Relaxed structures from a DFT study of N on S's site in free-standing monolayer 1T-SnS2

They can include metastable forms and reference structures, such as a clean host or a free molecule. Learned potentials proposed many of the starting structures, and made any amorphous part.

A slab (NS71Sn36, net moment 1 μB), relaxed in HSE06:
108
Lattice="21.9573 0 0 -10.9787 19.0156 0 0 0 19" pbc="T T F"
S 19.998 0.874 7.8
S 0.179 4.277 7.807
S 3.857 4.296 7.947
S 18.287 4.212 7.973
S -1.835 7.43 8.01
S 1.871 7.416 8.047
S 5.549 7.42 8.103
S 16.463 7.378 8.121
S 11.001 10.545 8.145
S -3.673 10.592 8.111
S 0.006 10.587 8.108
S 3.671 10.57 8.133
S 7.339 10.558 8.141
S 14.647 10.566 8.141
S 9.155 13.699 8.128
S 5.45 1.049 8.193
S 9.138 1.047 8.228
S 16.408 0.974 8.201
S 1.668 1.104 8.243
S 7.385 4.216 8.162
S 11.019 4.202 8.232
S 14.648 4.19 8.247
S 9.192 7.381 8.165
S 12.836 7.363 8.186
S 1.819 13.741 8.18
S 5.473 13.725 8.17
S -5.506 13.769 8.169
S -1.843 13.756 8.168
S 12.814 13.756 8.158
S -3.687 16.916 8.207
S -0.021 16.907 8.222
S 3.633 16.894 8.235
S 7.275 16.855 8.156
S 10.983 16.939 8.169
S -7.36 16.951 8.209
S 12.792 1.043 8.261
Sn -1.695 3.127 8.93
Sn 2.055 3.307 9.237
Sn -0.012 6.368 9.421
Sn -3.622 6.3 9.504
Sn 3.708 6.388 9.499
Sn -1.831 9.515 9.523
Sn 1.832 9.52 9.549
Sn 5.561 3.167 9.586
Sn 7.359 6.345 9.595
Sn 14.677 6.326 9.648
Sn -5.473 9.495 9.569
Sn 5.508 9.517 9.582
Sn 9.173 9.503 9.602
Sn 12.835 9.497 9.602
Sn -3.671 12.685 9.599
Sn -0.009 12.681 9.604
Sn 3.658 12.676 9.615
Sn 7.315 12.661 9.599
Sn 11 12.66 9.589
Sn 14.63 12.685 9.6
Sn 9.147 15.787 9.564
Sn -5.52 15.863 9.65
Sn 12.757 15.88 9.643
Sn 7.317 18.983 9.565
Sn 3.594 0.014 9.68
Sn 21.702 0.032 9.661
Sn 12.823 3.144 9.723
Sn 16.461 3.14 9.685
Sn 9.179 3.162 9.666
Sn 11.015 6.328 9.653
Sn -1.846 15.847 9.653
Sn 1.82 15.838 9.668
Sn 5.486 15.835 9.657
Sn -3.679 19.012 9.661
Sn -0.007 19.004 9.693
Sn 3.655 18.997 9.721
N 20.864 1.89 10.521
S -1.742 5.121 10.736
S 1.805 5.197 10.84
S 3.593 2.219 10.968
S 5.47 5.295 10.993
S -3.605 8.422 10.972
S 0.013 8.405 10.951
S 3.649 8.419 11.001
S 7.323 8.445 11.042
S -5.484 11.612 11.036
S -1.83 11.596 11.024
S 1.823 11.59 11.041
S 9.159 11.603 11.041
S 12.824 11.604 11.049
S 7.297 2.126 11.1
S 10.951 2.107 11.15
S 9.147 5.293 11.09
S 12.836 5.292 11.124
S 16.558 5.38 11.079
S 10.995 8.455 11.067
S 14.671 8.461 11.054
S 5.485 11.584 11.053
S 7.317 14.725 11.058
S 10.979 14.729 11.053
S -7.35 14.81 11.073
S -3.681 14.784 11.081
S -0.019 14.762 11.093
S 3.657 14.755 11.1
S 9.1 17.731 11.083
S 1.803 17.925 11.146
S 5.512 17.945 11.118
S -5.531 17.986 11.109
S -1.863 17.951 11.121
S -9.258 18.055 11.08
S 19.323 1.699 11.2
S 14.573 2.061 11.2

A slab (NS71Sn36, charge -1), relaxed in HSE06:
108
Lattice="21.9573 0 0 -10.9787 19.0156 0 0 0 19" pbc="T T F"
S 1.924 1.002 7.938
S 20.033 1.002 7.938
S 0 4.335 7.939
S 5.529 1.051 8.094
S 9.159 1.051 8.147
S 12.799 1.051 8.147
S 16.429 1.051 8.094
S 3.634 4.211 8.092
S 7.316 4.222 8.126
S 10.979 4.221 8.14
S 14.641 4.223 8.126
S 18.323 4.211 8.092
S -1.845 7.432 8.095
S 1.845 7.432 8.095
S 5.485 7.394 8.127
S 9.148 7.395 8.132
S 12.81 7.395 8.132
S 16.473 7.394 8.127
S -3.66 10.575 8.148
S 0 10.58 8.147
S 3.66 10.575 8.148
S 7.314 10.567 8.141
S 10.979 10.566 8.132
S 14.643 10.567 8.141
S -5.48 13.728 8.148
S 5.48 13.728 8.148
S 9.147 13.738 8.127
S 12.81 13.738 8.127
S -7.295 16.872 8.095
S -3.645 16.895 8.146
S 3.645 16.895 8.146
S 7.295 16.871 8.095
S 10.979 16.932 8.092
S -1.827 13.734 8.165
S 1.828 13.734 8.165
S 0 16.9 8.165
Sn 3.641 0.011 9.49
Sn 18.317 0.011 9.491
Sn 0 0.178 9.472
Sn -1.676 3.081 9.472
Sn 1.676 3.081 9.472
Sn 5.433 3.162 9.547
Sn 16.524 3.162 9.547
Sn -3.625 6.293 9.548
Sn 0 6.316 9.492
Sn 3.625 6.293 9.547
Sn -9.171 15.899 9.547
Sn 9.171 15.899 9.547
Sn 7.309 0.005 9.586
Sn 10.979 0.004 9.608
Sn 14.648 0.005 9.586
Sn 9.134 3.169 9.587
Sn 12.823 3.169 9.587
Sn 7.303 6.329 9.571
Sn 10.979 6.336 9.578
Sn 14.655 6.329 9.571
Sn -5.482 9.495 9.588
Sn -1.829 9.496 9.587
Sn 1.829 9.496 9.587
Sn 5.482 9.495 9.588
Sn 9.147 9.51 9.579
Sn 12.811 9.51 9.578
Sn -7.327 12.69 9.587
Sn -3.663 12.675 9.609
Sn 0 12.673 9.612
Sn 3.663 12.675 9.609
Sn 7.327 12.69 9.588
Sn 10.979 12.697 9.572
Sn -1.833 15.848 9.612
Sn 1.833 15.848 9.612
Sn -5.499 15.853 9.586
Sn 5.499 15.853 9.586
N 0 2.113 10.276
S 3.587 2.1 10.949
S 18.371 2.1 10.949
S -1.782 5.225 10.949
S 1.782 5.225 10.949
S -9.174 18.03 10.949
S 9.174 18.03 10.949
S 7.289 2.122 11.021
S 10.979 2.124 11.043
S 14.668 2.123 11.02
S 5.469 5.27 11.01
S 9.143 5.286 11.029
S 12.815 5.286 11.028
S 16.488 5.27 11.01
S -3.653 8.42 11.021
S 0 8.422 11.004
S 3.653 8.42 11.022
S 7.319 8.444 11.029
S 14.638 8.444 11.029
S 10.979 8.452 11.028
S -5.499 11.615 11.043
S 5.499 11.615 11.044
S 9.156 11.625 11.029
S 12.802 11.625 11.029
S -7.343 14.812 11.021
S 7.343 14.812 11.021
S 10.979 14.814 11.01
S -5.515 17.974 11.003
S 5.515 17.974 11.004
S -1.833 11.61 11.053
S 1.833 11.61 11.053
S -3.67 14.793 11.052
S 0 14.79 11.062
S 3.67 14.793 11.052
S -1.837 17.967 11.052
S 1.837 17.967 11.052

A slab (NS71Sn36, charge +2, net moment 1 μB), relaxed in rev-vdW-DF2:
108
Lattice="22.0974 0 0 -11.0487 19.1369 0 0 0 19" pbc="T T F"
S 0.188 4.319 7.67
S 18.342 4.203 7.823
S 20.135 0.911 7.929
S 3.865 4.312 7.865
S 14.612 4.284 7.912
S -1.848 7.487 7.872
S 1.897 7.483 7.929
S 9.22 7.445 8.044
S 16.548 7.444 7.96
S 5.574 7.475 8.001
S 12.871 7.457 8.021
S -3.699 10.666 8.028
S 0.005 10.666 8.02
S 3.694 10.653 8.043
S 5.476 1.047 8.137
S 12.895 1.045 8.136
S 9.193 1.054 8.142
S 7.409 4.243 8.065
S 11.033 4.239 8.074
S 7.375 10.637 8.051
S 11.055 10.634 8.058
S 14.726 10.65 8.058
S -1.855 13.85 8.107
S 1.838 13.846 8.107
S 5.512 13.825 8.093
S 9.213 13.795 8.069
S -5.546 13.862 8.123
S 12.889 13.855 8.12
S -0.009 17.018 8.149
S 7.339 16.979 8.111
S 16.631 1.038 8.175
S 1.644 1.09 8.219
S -3.712 17.022 8.157
S 3.685 17.025 8.157
S -7.417 17.059 8.188
S 11.049 17.051 8.17
Sn -1.683 3.26 8.878
Sn 2.073 3.321 9.206
Sn 16.388 3.272 9.278
Sn 0.012 6.439 9.309
Sn -3.663 6.396 9.351
Sn 3.733 6.433 9.431
Sn 5.595 3.193 9.547
Sn 7.389 6.392 9.528
Sn 11.046 6.387 9.536
Sn 14.711 6.412 9.463
Sn -5.521 9.58 9.503
Sn -1.844 9.593 9.463
Sn 1.845 9.594 9.49
Sn 5.534 9.579 9.527
Sn 9.215 9.568 9.542
Sn 12.895 9.571 9.535
Sn 9.213 3.191 9.596
Sn 12.838 3.185 9.562
Sn 7.357 12.729 9.561
Sn 11.065 12.728 9.571
Sn -7.371 12.764 9.587
Sn -3.693 12.773 9.578
Sn -0.01 12.769 9.569
Sn 3.674 12.752 9.572
Sn 9.218 15.847 9.572
Sn -1.858 15.949 9.633
Sn 1.825 15.943 9.63
Sn 5.508 15.903 9.62
Sn 7.384 18.989 9.642
Sn -3.699 19.133 9.637
Sn -0.021 19.127 9.635
Sn 3.648 0.01 9.688
Sn 12.866 15.949 9.664
Sn -5.543 15.96 9.652
Sn 3.655 19.12 9.661
Sn 10.883 19.097 9.733
N 20.961 1.908 10.547
S -1.792 5.15 10.646
S 1.771 5.233 10.806
S 16.666 5.22 10.858
S -3.653 8.431 10.923
S -0.012 8.442 10.91
S 3.608 2.242 10.981
S 14.809 2.198 11.008
S 5.492 5.336 10.976
S 9.213 5.333 11.044
S 12.936 5.323 10.996
S 3.654 8.468 10.977
S 7.362 8.498 11.018
S 11.065 8.495 11.024
S 14.774 8.463 10.994
S -5.518 11.663 11.043
S -1.846 11.654 11.023
S 1.828 11.664 11.034
S 5.511 11.662 11.045
S 9.208 11.673 11.042
S 7.356 2.149 11.094
S 11.059 2.141 11.098
S 12.905 11.656 11.057
S 7.356 14.827 11.07
S 11.042 14.818 11.096
S -7.383 14.886 11.121
S -3.694 14.872 11.109
S -0.011 14.866 11.1
S 3.674 14.868 11.101
S -5.549 18.1 11.145
S -1.858 18.078 11.126
S 1.828 18.078 11.135
S 5.525 18.086 11.137
S 9.136 17.845 11.154
S -9.278 18.149 11.169
S 19.529 1.818 11.33

A slab (NS71Sn36, charge +1), relaxed in rev-vdW-DF2:
108
Lattice="22.0974 0 0 -11.0487 19.1369 0 0 0 19" pbc="T T F"
S 0.201 4.304 7.681
S 20.144 0.87 7.812
S 18.373 4.168 7.815
S 3.872 4.312 7.882
S 14.609 4.283 7.877
S 16.565 7.426 7.931
S -1.839 7.472 7.852
S 1.895 7.466 7.936
S 9.217 7.446 8.032
S 5.572 7.472 8.007
S 12.873 7.454 7.992
S 3.697 10.647 8.033
S 7.375 10.645 8.044
S 11.053 10.641 8.035
S 14.733 10.642 8.021
S -3.691 10.655 7.992
S 0.009 10.652 7.995
S 12.879 1.04 8.1
S 16.572 1.023 8.081
S 5.483 1.051 8.131
S 9.186 1.054 8.123
S 7.406 4.242 8.066
S 11.029 4.237 8.053
S -1.852 13.841 8.071
S 1.838 13.836 8.077
S 5.519 13.836 8.087
S 9.208 13.823 8.068
S -5.54 13.856 8.085
S 12.894 13.856 8.092
S -3.709 17.02 8.127
S -0.013 17.009 8.113
S 3.678 17.007 8.123
S 7.333 17.032 8.144
S 1.684 1.09 8.198
S -7.405 17.051 8.159
S 11.061 17.058 8.155
Sn -1.656 3.143 8.86
Sn 16.401 3.236 9.216
Sn 2.07 3.311 9.214
Sn -3.645 6.353 9.333
Sn -0.002 6.404 9.315
Sn 3.729 6.426 9.445
Sn 14.724 6.395 9.429
Sn -1.842 9.572 9.433
Sn 12.849 3.176 9.528
Sn 7.391 6.392 9.526
Sn 11.053 6.385 9.512
Sn -5.513 9.563 9.462
Sn 1.844 9.583 9.477
Sn 5.537 9.584 9.52
Sn 9.218 9.576 9.524
Sn 12.9 9.57 9.5
Sn 11.066 12.746 9.547
Sn -7.371 12.764 9.548
Sn -3.691 12.763 9.537
Sn -0.006 12.76 9.536
Sn 5.593 3.189 9.554
Sn 9.218 3.188 9.584
Sn 3.682 12.761 9.551
Sn 7.361 12.751 9.555
Sn -1.855 15.943 9.596
Sn 1.833 15.942 9.595
Sn 5.527 15.943 9.619
Sn 9.212 15.896 9.575
Sn -5.546 15.957 9.617
Sn 12.856 15.967 9.642
Sn -3.701 19.128 9.618
Sn -0.017 19.122 9.601
Sn 3.672 19.114 9.612
Sn 3.637 0.006 9.668
Sn 21.897 0.007 9.706
Sn 7.396 19.12 9.666
N -1.069 1.939 10.551
S -1.797 5.134 10.633
S 1.784 5.23 10.817
S 16.655 5.195 10.814
S -3.656 8.422 10.888
S -0.013 8.439 10.893
S 3.622 2.235 10.984
S 14.808 2.196 10.965
S 5.505 5.338 10.982
S 9.223 5.333 11.029
S 12.937 5.318 10.963
S 3.658 8.474 10.974
S 7.37 8.503 11.008
S 11.073 8.496 10.996
S 14.778 8.455 10.954
S -1.846 11.646 10.984
S 12.913 11.648 11.02
S -5.515 11.654 10.998
S 1.828 11.662 11.008
S 5.511 11.663 11.032
S 9.215 11.672 11.023
S 7.367 2.143 11.086
S 11.065 2.138 11.07
S 7.354 14.825 11.071
S 11.057 14.806 11.077
S -7.377 14.879 11.084
S -3.691 14.863 11.068
S -0.012 14.861 11.062
S 3.669 14.865 11.073
S -9.269 18.147 11.136
S -5.543 18.092 11.119
S -1.855 18.07 11.094
S 1.823 18.079 11.091
S 5.487 18.087 11.119
S 9.172 17.836 11.167
S 19.56 1.749 11.319

A slab (NS71Sn36, net moment 1 μB), relaxed in rev-vdW-DF2:
108
Lattice="22.0974 0 0 -11.0487 19.1369 0 0 0 19" pbc="T T F"
S 1.895 1.031 7.925
S 20.201 1.031 7.928
S -0.001 4.315 7.926
S 5.547 1.065 8.049
S 3.691 4.258 8.025
S 18.406 4.257 8.026
S 11.048 17 8.029
S 9.213 1.065 8.094
S 12.886 1.065 8.096
S 16.55 1.065 8.053
S 7.37 4.256 8.083
S 11.049 4.254 8.101
S 14.728 4.255 8.085
S 5.528 7.446 8.087
S 9.209 7.445 8.103
S 12.888 7.444 8.102
S 16.569 7.445 8.085
S -1.855 7.461 8.051
S 1.855 7.462 8.052
S -3.687 10.635 8.096
S 0.001 10.638 8.089
S 3.688 10.636 8.1
S 7.367 10.632 8.108
S 11.048 10.63 8.106
S 14.73 10.631 8.104
S -5.524 13.815 8.097
S -1.841 13.82 8.101
S 1.843 13.82 8.104
S 5.524 13.816 8.103
S 9.207 13.817 8.091
S 12.889 13.816 8.088
S -7.357 16.989 8.051
S -3.677 17.007 8.086
S 0.001 17.01 8.101
S 3.678 17.006 8.092
S 7.356 16.988 8.056
Sn 0 0.059 9.429
Sn -1.791 3.16 9.429
Sn 1.79 3.16 9.427
Sn 3.68 0.002 9.491
Sn 18.417 0.002 9.495
Sn 5.502 3.188 9.538
Sn 16.595 3.188 9.54
Sn -3.67 6.361 9.54
Sn 0 6.376 9.492
Sn 3.67 6.361 9.54
Sn -9.217 15.967 9.542
Sn 9.217 15.968 9.546
Sn 7.363 0.001 9.565
Sn 11.049 0.001 9.584
Sn 14.734 0.001 9.569
Sn 9.201 3.19 9.579
Sn 12.896 3.19 9.58
Sn 7.36 6.376 9.574
Sn 11.049 6.378 9.587
Sn 14.737 6.376 9.574
Sn -5.522 9.563 9.581
Sn -1.841 9.566 9.567
Sn 1.841 9.566 9.569
Sn 5.522 9.563 9.585
Sn 9.207 9.569 9.591
Sn 12.891 9.569 9.589
Sn -7.369 12.763 9.583
Sn -3.684 12.757 9.585
Sn 0 12.757 9.585
Sn 3.684 12.757 9.591
Sn 7.37 12.763 9.588
Sn 11.049 12.764 9.579
Sn -5.526 15.949 9.566
Sn -1.842 15.948 9.582
Sn 1.842 15.948 9.586
Sn 5.526 15.949 9.573
N 0 2.127 10.186
S 3.603 2.12 10.969
S 7.335 2.128 11.044
S 14.762 2.129 11.047
S 18.495 2.121 10.972
S 1.795 5.249 10.971
S -1.796 5.25 10.971
S 5.5 5.301 11.037
S 16.597 5.302 11.038
S -3.669 8.477 11.047
S -0.001 8.476 11.028
S 3.669 8.477 11.049
S -7.382 14.91 11.048
S 11.05 14.912 11.042
S -9.241 18.147 10.972
S -5.549 18.089 11.025
S 5.549 18.09 11.031
S 9.242 18.148 10.974
S 11.048 2.128 11.066
S 9.199 5.313 11.066
S 12.899 5.314 11.066
S 7.36 8.498 11.069
S 11.049 8.504 11.075
S 14.738 8.499 11.067
S -5.525 11.694 11.068
S -1.841 11.686 11.064
S 1.84 11.686 11.067
S 5.526 11.693 11.073
S 9.21 11.702 11.072
S 12.889 11.702 11.07
S -3.69 14.889 11.063
S -0.001 14.885 11.069
S 3.689 14.889 11.069
S 7.383 14.91 11.054
S -1.849 18.078 11.062
S 1.848 18.078 11.065

A slab (NS71Sn36, charge -1), relaxed in rev-vdW-DF2:
108
Lattice="22.0974 0 0 -11.0487 19.1369 0 0 0 19" pbc="T T F"
S 1.937 1.008 7.916
S 20.162 1.007 7.914
S 0 4.361 7.913
S 5.563 1.06 8.068
S 9.216 1.062 8.116
S 12.881 1.062 8.115
S 16.535 1.06 8.065
S 3.658 4.238 8.07
S 18.44 4.238 8.068
S 7.362 4.252 8.108
S 11.048 4.252 8.121
S 14.735 4.252 8.105
S 5.521 7.44 8.108
S 9.206 7.443 8.121
S 12.89 7.443 8.119
S 16.576 7.44 8.105
S -1.858 7.476 8.065
S 1.858 7.476 8.067
S -3.686 10.64 8.116
S 0 10.644 8.108
S 3.687 10.639 8.118
S 7.364 10.633 8.124
S 11.048 10.634 8.122
S 14.733 10.633 8.123
S -5.519 13.814 8.118
S -1.841 13.82 8.123
S 1.842 13.82 8.123
S 5.519 13.814 8.118
S 9.208 13.825 8.11
S 12.889 13.825 8.11
S -7.344 16.978 8.069
S -3.672 17.004 8.109
S 0 17.01 8.122
S 3.672 17.004 8.108
S 7.344 16.979 8.068
S 11.049 17.039 8.073
Sn 3.665 0.011 9.499
Sn 18.433 0.011 9.497
Sn 0 0.175 9.484
Sn -1.691 3.102 9.482
Sn 1.689 3.103 9.483
Sn 0 6.357 9.496
Sn 7.356 0.004 9.587
Sn 11.049 0.004 9.605
Sn 14.742 0.005 9.585
Sn 5.468 3.181 9.561
Sn 9.192 3.189 9.598
Sn 12.905 3.189 9.597
Sn 16.628 3.182 9.558
Sn -3.649 6.334 9.558
Sn 3.649 6.334 9.561
Sn 7.349 6.369 9.592
Sn 11.048 6.377 9.601
Sn 14.748 6.37 9.589
Sn -5.517 9.556 9.598
Sn -1.84 9.556 9.586
Sn 1.84 9.556 9.587
Sn 5.516 9.556 9.601
Sn 9.205 9.57 9.603
Sn 12.892 9.571 9.602
Sn -7.373 12.771 9.601
Sn -3.686 12.755 9.607
Sn 0 12.753 9.603
Sn 3.686 12.755 9.608
Sn 7.373 12.772 9.602
Sn 11.048 12.778 9.595
Sn -1.845 15.949 9.603
Sn 1.845 15.949 9.603
Sn -9.228 16 9.564
Sn -5.533 15.953 9.589
Sn 5.533 15.954 9.588
Sn 9.228 16.001 9.563
N -0.001 2.127 10.339
S 3.609 2.111 10.994
S 18.487 2.111 10.992
S -1.791 5.26 10.992
S 1.79 5.26 10.993
S 0 8.476 11.04
S -9.23 18.146 10.996
S -5.548 18.088 11.042
S 5.548 18.089 11.04
S 9.23 18.147 10.995
S 7.336 2.132 11.064
S 11.049 2.132 11.083
S 14.762 2.133 11.062
S 5.502 5.303 11.06
S 9.2 5.316 11.081
S 12.898 5.316 11.08
S 16.595 5.303 11.057
S -3.673 8.475 11.062
S 3.672 8.475 11.065
S 7.362 8.499 11.083
S 11.049 8.505 11.087
S 14.735 8.498 11.081
S -5.529 11.691 11.085
S -1.842 11.685 11.082
S 1.842 11.686 11.083
S 5.529 11.692 11.086
S 9.211 11.701 11.084
S 12.886 11.701 11.084
S -7.385 14.908 11.067
S -3.689 14.887 11.083
S 0 14.884 11.086
S 3.69 14.888 11.083
S 7.386 14.909 11.066
S 11.049 14.911 11.063
S -1.847 18.078 11.082
S 1.849 18.079 11.081
